Relaxed structures: Fd-3m LuRh2(100) on Ibam Ba2ZnBi2(010)

2 cells of LuRh2(100) on 1 of Ba2ZnBi2(010), with [010] along [001]; the film is strained by −1.2% and −4.0% in the plane and +3.1% along its normal. The learned potential PET-MAD placed the film on the substrate, for up to three pairs of terminations. DFT then relaxed up to 6 Å on each side of the interface, with the rest of the substrate held and the rest of the film rigid, and the same atoms of each slab alone.

The interface (16 Ba, 16 Bi, 14 Lu, 28 Rh and 8 Zn atoms), relaxed in r2SCAN+rVV10:
82
Lattice="7.094 0 0 0 7.3039 0 0 0 53.76" pbc="T T F"
Ba 0.004 1.566 7.062
Ba 3.545 5.75 7.059
Bi 3.55 2.147 7.315
Bi 7.093 5.175 7.316
Zn 1.774 3.661 8.972
Zn 5.32 3.657 8.97
Bi 0.003 2.123 10.568
Bi 3.547 5.183 10.568
Ba 3.547 1.513 10.923
Ba 0 5.791 10.923
Ba 0 2.139 14.221
Ba 3.547 5.165 14.221
Bi 3.547 1.528 14.546
Bi 0 5.776 14.546
Zn 1.774 0 16.169
Zn 5.321 0 16.169
Bi 0 1.528 17.792
Bi 3.547 5.776 17.792
Ba 3.547 2.139 18.116
Ba 0 5.165 18.116
Ba 0 1.513 21.414
Ba 3.547 5.791 21.414
Bi 3.547 2.124 21.739
Bi 0 5.179 21.739
Zn 1.774 3.652 23.362
Zn 5.321 3.652 23.362
Bi 0 2.124 24.985
Bi 3.547 5.179 24.985
Ba 3.547 1.513 25.31
Ba 0 5.791 25.31
Ba 0.004 2.147 28.598
Ba 3.557 5.16 28.599
Bi 3.563 1.524 28.948
Bi 0.003 5.783 28.949
Zn 1.784 0.004 30.536
Zn 5.33 0.002 30.571
Bi 0.007 1.656 32.112
Bi 3.562 5.653 32.112
Ba 3.564 2.008 32.633
Ba 0.006 5.303 32.633
Rh 0.801 0.827 34.603
Rh 6.325 2.808 34.586
Rh 4.344 4.506 34.586
Rh 2.776 6.489 34.603
Lu 5.334 0.007 35.406
Lu 1.788 3.659 35.513
Rh 2.628 0.97 36.437
Rh 4.479 2.709 36.417
Rh 6.191 4.608 36.416
Rh 0.948 6.347 36.437
Lu 7.092 1.817 37.323
Lu 3.576 5.501 37.322
Rh 4.441 0.905 38.297
Rh 2.684 2.769 38.302
Rh 0.889 4.551 38.305
Rh 6.225 6.416 38.293
Lu 1.787 0.008 39.233
Lu 5.334 3.66 39.23
Rh 6.221 0.92 40.192
Rh 0.901 2.746 40.192
Rh 2.674 4.572 40.192
Rh 4.448 6.398 40.192
Lu 3.561 1.833 41.145
Lu 0.014 5.486 41.145
Rh 0.926 0.942 42.11
Rh 6.191 2.728 42.102
Rh 4.473 4.594 42.11
Rh 2.644 6.379 42.102
Lu 5.329 0.003 43.005
Lu 1.782 3.655 43.005
Rh 2.727 0.87 44.042
Rh 4.383 2.782 44.032
Rh 6.274 4.522 44.042
Rh 0.836 6.434 44.032
Lu 0.01 1.828 44.777
Lu 3.557 5.48 44.777
Rh 4.57 0.952 45.894
Rh 2.552 2.707 45.898
Rh 1.023 4.604 45.894
Rh 6.098 6.359 45.898
Lu 5.321 3.646 46.664
Lu 1.774 7.298 46.664

The strained slab of Fd-3m LuRh2(100) alone (14 Lu and 28 Rh atoms), relaxed in r2SCAN+rVV10:
42
Lattice="7.094 0 0 0 7.3039 0 0 0 25.6" pbc="T T F"
Rh 0.797 0.853 6.805
Rh 6.331 2.82 6.8
Rh 4.344 4.505 6.805
Rh 2.784 6.472 6.8
Lu 5.338 0.01 7.495
Lu 1.791 3.662 7.495
Rh 2.628 0.981 8.619
Rh 4.502 2.688 8.617
Rh 6.175 4.633 8.618
Rh 0.955 6.34 8.617
Lu 0.017 1.836 9.44
Lu 3.564 5.488 9.44
Rh 2.68 2.791 10.447
Rh 6.227 6.443 10.447
Rh 4.449 0.882 10.451
Rh 0.902 4.535 10.451
Lu 1.791 0.01 11.367
Lu 5.338 3.662 11.367
Rh 6.225 0.922 12.36
Rh 0.906 2.748 12.36
Rh 2.678 4.574 12.36
Rh 4.453 6.4 12.36
Lu 3.566 1.836 13.313
Lu 0.019 5.488 13.313
Rh 0.931 0.944 14.278
Rh 6.196 2.73 14.27
Rh 4.478 4.596 14.278
Rh 2.648 6.382 14.27
Lu 5.334 0.005 15.173
Lu 1.787 3.657 15.173
Rh 2.732 0.872 16.21
Rh 4.387 2.784 16.2
Rh 6.279 4.524 16.21
Rh 0.84 6.436 16.2
Lu 0.014 1.83 16.945
Lu 3.561 5.482 16.945
Rh 4.575 0.954 18.062
Rh 2.556 2.709 18.065
Rh 1.028 4.606 18.062
Rh 6.103 6.361 18.065
Lu 5.325 3.648 18.832
Lu 1.778 7.3 18.832

The interface (16 Ba, 16 Bi, 14 Lu, 28 Rh and 8 Zn atoms), relaxed in r2SCAN+rVV10:
82
Lattice="7.094 0 0 0 7.3039 0 0 0 53.76" pbc="T T F"
Ba 0.004 1.566 6.915
Ba 3.545 5.75 6.912
Bi 3.55 2.147 7.168
Bi 7.093 5.175 7.169
Zn 1.774 3.661 8.825
Zn 5.32 3.657 8.823
Bi 0.003 2.123 10.421
Bi 3.547 5.183 10.421
Ba 3.547 1.513 10.776
Ba 0 5.791 10.776
Ba 0 2.139 14.074
Ba 3.547 5.165 14.074
Bi 3.547 1.528 14.399
Bi 0 5.776 14.399
Zn 1.774 0 16.022
Zn 5.321 0 16.022
Bi 0 1.528 17.645
Bi 3.547 5.776 17.645
Ba 3.547 2.139 17.97
Ba 0 5.165 17.97
Ba 0 1.513 21.267
Ba 3.547 5.791 21.267
Bi 3.547 2.124 21.592
Bi 0 5.179 21.592
Zn 1.774 3.652 23.215
Zn 5.321 3.652 23.215
Bi 0 2.124 24.838
Bi 3.547 5.179 24.838
Ba 3.547 1.513 25.163
Ba 0 5.791 25.163
Ba 3.579 5.14 28.444
Ba 0.022 2.132 28.473
Bi 3.587 1.494 28.779
Bi 0.016 5.783 28.779
Zn 1.823 7.283 30.359
Zn 5.352 7.274 30.431
Bi 0.022 1.582 31.983
Bi 3.576 5.633 31.971
Ba 3.593 2.012 32.424
Ba 0.121 5.227 32.411
Rh 6.547 3.143 34.357
Rh 3.146 6.972 34.358
Lu 0.721 0.785 34.979
Lu 4.288 4.559 35.034
Rh 3.491 1.825 35.891
Rh 1.591 3.584 35.897
Rh 6.981 5.393 35.895
Rh 5.149 7.267 35.97
Lu 6.047 2.649 36.914
Lu 2.474 6.308 36.902
Rh 1.691 1.765 37.757
Rh 3.401 3.65 37.777
Rh 5.223 5.427 37.79
Rh 6.989 7.264 37.782
Lu 4.305 0.842 38.747
Lu 0.755 4.495 38.751
Rh 7.001 1.804 39.665
Rh 5.196 3.599 39.689
Rh 3.449 5.458 39.68
Rh 1.666 7.261 39.69
Lu 2.563 2.687 40.627
Lu 6.11 6.339 40.627
Rh 5.223 1.774 41.579
Rh 6.996 3.6 41.579
Rh 1.677 5.426 41.579
Rh 3.449 7.251 41.579
Lu 0.764 0.883 42.536
Lu 4.311 4.535 42.536
Rh 3.425 1.763 43.494
Rh 1.689 3.618 43.514
Rh 6.972 5.415 43.494
Rh 5.236 7.269 43.514
Lu 6.048 2.716 44.337
Lu 2.501 6.368 44.337
Rh 1.582 1.786 45.347
Rh 5.129 5.438 45.347
Rh 3.479 3.582 45.401
Rh 7.026 7.233 45.401
Lu 4.26 0.88 46.27
Lu 0.713 4.532 46.27
Rh 6.506 2.221 46.843
Rh 2.959 5.873 46.843

The strained slab of Fd-3m LuRh2(100) alone (14 Lu and 28 Rh atoms), relaxed in r2SCAN+rVV10:
42
Lattice="7.094 0 0 0 7.3039 0 0 0 25.6" pbc="T T F"
Rh 6.571 3.263 6.598
Rh 3.026 6.916 6.597
Lu 0.695 0.827 7.165
Lu 4.242 4.479 7.165
Rh 3.505 1.825 8.07
Rh 1.57 3.579 8.125
Rh 7.052 5.476 8.07
Rh 5.118 7.232 8.125
Lu 6.048 2.675 9.065
Lu 2.501 6.327 9.064
Rh 6.989 0.008 9.937
Rh 1.711 1.765 9.949
Rh 3.442 3.661 9.937
Rh 5.257 5.417 9.949
Lu 4.327 0.853 10.902
Lu 0.78 4.505 10.902
Rh 7.012 1.817 11.847
Rh 3.465 5.469 11.847
Rh 5.215 3.612 11.872
Rh 1.668 7.264 11.872
Lu 2.578 2.7 12.801
Lu 6.125 6.352 12.801
Rh 5.239 1.787 13.754
Rh 7.011 3.613 13.753
Rh 1.692 5.439 13.754
Rh 3.464 7.265 13.753
Lu 0.779 0.897 14.711
Lu 4.326 4.548 14.711
Rh 3.44 1.776 15.668
Rh 1.704 3.631 15.688
Rh 6.987 5.428 15.668
Rh 5.251 7.283 15.688
Lu 6.063 2.73 16.511
Lu 2.516 6.382 16.511
Rh 1.597 1.8 17.521
Rh 5.144 5.452 17.521
Rh 3.494 3.595 17.576
Rh 7.041 7.247 17.576
Lu 4.275 0.894 18.445
Lu 0.728 4.546 18.445
Rh 6.521 2.235 19.017
Rh 2.974 5.887 19.017

The interface (16 Ba, 16 Bi, 14 Lu, 28 Rh and 8 Zn atoms), relaxed in r2SCAN+rVV10:
82
Lattice="7.094 0 0 0 7.3039 0 0 0 53.76" pbc="T T F"
Ba 0.004 1.566 6.81
Ba 3.545 5.75 6.807
Bi 3.55 2.147 7.063
Bi 7.093 5.175 7.064
Zn 1.774 3.661 8.72
Zn 5.32 3.657 8.718
Bi 0.003 2.123 10.316
Bi 3.547 5.183 10.316
Ba 3.547 1.513 10.671
Ba 0 5.791 10.671
Ba 0 2.139 13.969
Ba 3.547 5.165 13.969
Bi 3.547 1.528 14.294
Bi 0 5.776 14.294
Zn 1.774 0 15.917
Zn 5.321 0 15.917
Bi 0 1.528 17.54
Bi 3.547 5.776 17.54
Ba 3.547 2.139 17.865
Ba 0 5.165 17.865
Ba 0 1.513 21.163
Ba 3.547 5.791 21.163
Bi 3.547 2.124 21.487
Bi 0 5.179 21.487
Zn 1.774 3.652 23.11
Zn 5.321 3.652 23.11
Bi 0 2.124 24.733
Bi 3.547 5.179 24.733
Ba 3.547 1.513 25.058
Ba 0 5.791 25.058
Ba 0.01 2.14 28.339
Ba 3.561 5.147 28.339
Bi 3.563 1.514 28.706
Bi 0.01 5.773 28.705
Zn 1.787 7.295 30.261
Zn 5.335 7.294 30.286
Bi 0.016 1.608 31.798
Bi 3.562 5.673 31.798
Ba 3.553 1.998 32.477
Ba 0.028 5.281 32.474
Lu 0.004 1.721 34.838
Lu 3.583 5.549 34.838
Rh 4.307 0.852 35.727
Rh 2.843 2.812 35.672
Rh 0.754 4.46 35.671
Rh 6.382 6.419 35.726
Lu 5.344 3.637 36.742
Lu 1.797 7.288 36.818
Rh 0.986 2.653 37.537
Rh 2.608 4.618 37.539
Rh 6.164 0.956 37.574
Rh 4.524 6.315 37.572
Lu 3.581 1.822 38.565
Lu 0.015 5.449 38.565
Rh 0.872 0.864 39.484
Rh 6.284 2.767 39.476
Rh 4.406 4.504 39.475
Rh 2.724 6.407 39.484
Lu 1.798 3.636 40.417
Lu 5.345 7.288 40.417
Rh 2.684 0.897 41.369
Rh 4.458 2.723 41.369
Rh 6.231 4.549 41.369
Rh 0.911 6.375 41.369
Lu 0.025 1.807 42.348
Lu 3.571 5.459 42.348
Rh 4.451 0.903 43.275
Rh 2.697 2.706 43.28
Rh 0.904 4.555 43.275
Rh 6.244 6.358 43.28
Lu 5.342 3.63 44.288
Lu 1.795 7.282 44.288
Rh 6.229 0.879 45.144
Rh 0.903 2.727 45.13
Rh 2.682 4.531 45.144
Rh 4.45 6.379 45.13
Lu 3.568 1.803 46.26
Lu 0.021 5.455 46.26
Rh 0.941 0.895 46.955
Rh 6.208 2.718 46.959
Rh 4.488 4.547 46.955
Rh 2.661 6.37 46.959

The strained slab of Fd-3m LuRh2(100) alone (14 Lu and 28 Rh atoms), relaxed in r2SCAN+rVV10:
42
Lattice="7.094 0 0 0 7.3039 0 0 0 25.6" pbc="T T F"
Lu 0.024 1.803 6.788
Lu 3.57 5.455 6.788
Rh 4.304 0.818 7.553
Rh 2.847 2.794 7.555
Rh 0.756 4.469 7.553
Rh 6.395 6.447 7.555
Lu 5.348 3.632 8.671
Lu 1.801 7.285 8.671
Rh 6.158 0.961 9.418
Rh 0.988 2.651 9.414
Rh 2.611 4.613 9.417
Rh 4.535 6.303 9.413
Lu 3.574 1.808 10.43
Lu 0.027 5.46 10.43
Rh 0.873 0.858 11.342
Rh 6.276 2.757 11.342
Rh 4.42 4.51 11.342
Rh 2.729 6.409 11.341
Lu 1.801 3.634 12.285
Lu 5.348 7.286 12.285
Rh 2.687 0.895 13.237
Rh 4.461 2.721 13.237
Rh 6.234 4.547 13.237
Rh 0.914 6.373 13.237
Lu 0.027 1.806 14.216
Lu 3.574 5.458 14.216
Rh 4.454 0.902 15.143
Rh 2.7 2.704 15.148
Rh 0.907 4.554 15.143
Rh 6.247 6.356 15.148
Lu 5.345 3.628 16.156
Lu 1.798 7.28 16.156
Rh 6.232 0.877 17.012
Rh 0.906 2.726 16.998
Rh 2.685 4.529 17.012
Rh 4.453 6.378 16.998
Lu 3.571 1.801 18.128
Lu 0.024 5.453 18.128
Rh 0.944 0.893 18.823
Rh 6.211 2.716 18.827
Rh 4.491 4.545 18.823
Rh 2.664 6.368 18.827
